Relaxed surfaces of Ir2SiTe3 (P21)

Miller indices refer to the conventional cell with roughly a = 6.3 Å, b = 6.3 Å, c = 6.3 Å, beta = 90.3°. A slab's termination, or an adsorbate's site, needn't be the most stable one. Unless it was free, the lattice is the bulk crystal's, which may come from another functional.

A (001) slab (8 Ir, 4 Si and 12 Te atoms), relaxed in RPBE:
24
Lattice="6.3484 0 0 0 6.368 0 0 0 25.4527" pbc="T T F"
Te 0.871 3.875 7.126
Te 4.099 5.432 7.09
Ir 6.29 0.072 8.082
Ir 3.297 3.193 8.263
Te 2.388 0.789 8.701
Si 5.622 2.37 8.751
Si 2.305 3.912 10.33
Te 5.455 5.443 10.257
Ir 0.065 3.133 10.967
Ir 3.082 6.171 11.081
Te 0.731 0.761 11.897
Te 3.885 2.376 11.854
Te 0.711 3.89 13.599
Te 3.905 5.505 13.556
Ir 6.256 0.095 14.372
Ir 3.239 3.133 14.486
Si 5.479 2.354 15.122
Te 2.281 0.824 15.196
Si 2.448 3.896 16.702
Te 5.563 5.477 16.752
Ir 0.122 3.073 17.19
Ir 3.116 6.195 17.37
Te 4.045 2.391 18.326
Te 0.925 0.834 18.363

A (001) slab with H added as an adsorbate (1 H, 8 Ir, 4 Si and 12 Te atoms), relaxed in RPBE with the first 16 atoms held:
25
Lattice="6.3484 0 0 0 6.368 0 0 0 25.4527" pbc="T T F"
Te 4.099 5.432 5.84
Te 0.871 3.875 5.876
Ir 6.29 0.072 6.832
Ir 3.297 3.193 7.013
Te 2.388 0.789 7.451
Si 5.622 2.37 7.501
Te 5.455 5.443 9.007
Si 2.305 3.912 9.08
Ir 0.065 3.133 9.717
Ir 3.082 6.171 9.831
Te 0.731 0.761 10.647
Te 3.885 2.376 10.604
Te 0.711 3.89 12.349
Te 3.905 5.505 12.306
Ir 6.256 0.095 13.122
Ir 3.239 3.133 13.236
Si 5.462 2.309 13.83
Te 2.31 0.808 13.975
Te 5.607 5.388 15.493
Si 2.559 3.839 15.554
Ir 0.158 2.929 15.885
Ir 3.181 6.084 16.235
Te 4.123 2.244 17.062
Te 0.918 0.673 17.175
H 3.523 5.47 17.68

A (001) slab with H added as an adsorbate (1 H, 8 Ir, 4 Si and 12 Te atoms, net moment 0.3 μB), relaxed in RPBE with the first 16 atoms held:
25
Lattice="6.3484 0 0 0 6.368 0 0 0 25.4527" pbc="T T F"
Te 4.099 5.432 5.84
Te 0.871 3.875 5.876
Ir 6.29 0.072 6.832
Ir 3.297 3.193 7.013
Te 2.388 0.789 7.451
Si 5.622 2.37 7.501
Te 5.455 5.443 9.007
Si 2.305 3.912 9.08
Ir 0.065 3.133 9.717
Ir 3.082 6.171 9.831
Te 0.731 0.761 10.647
Te 3.885 2.376 10.604
Te 0.711 3.89 12.349
Te 3.905 5.505 12.306
Ir 6.256 0.095 13.122
Ir 3.239 3.133 13.236
Te 2.281 0.818 13.941
Si 5.457 2.317 13.851
H 1.246 3.183 15.252
Si 2.735 3.971 15.446
Te 5.475 5.46 15.535
Ir 6.175 2.944 16.059
Ir 3.039 6.218 16.178
Te 0.764 0.693 17.209
Te 3.834 2.353 17.223

A (001) slab with H added as an adsorbate (1 H, 8 Ir, 4 Si and 12 Te atoms, net moment 0.2 μB), relaxed in RPBE with the first 16 atoms held:
25
Lattice="6.3484 0 0 0 6.368 0 0 0 25.4527" pbc="T T F"
Te 4.099 5.432 5.84
Te 0.871 3.875 5.876
Ir 6.29 0.072 6.832
Ir 3.297 3.193 7.013
Te 2.388 0.789 7.451
Si 5.622 2.37 7.501
Te 5.455 5.443 9.007
Si 2.305 3.912 9.08
Ir 0.065 3.133 9.717
Ir 3.082 6.171 9.831
Te 0.731 0.761 10.647
Te 3.885 2.376 10.604
Te 0.711 3.89 12.349
Te 3.905 5.505 12.306
Ir 6.256 0.095 13.122
Ir 3.239 3.133 13.236
Si 5.499 2.345 13.818
Te 2.28 0.816 13.934
Si 2.322 3.942 15.394
Te 5.516 5.441 15.506
Ir 0.112 3.038 15.961
Ir 3.071 6.134 16.146
Te 4.002 2.29 16.839
Te 0.857 0.743 17.159
H 3.96 2.477 18.536
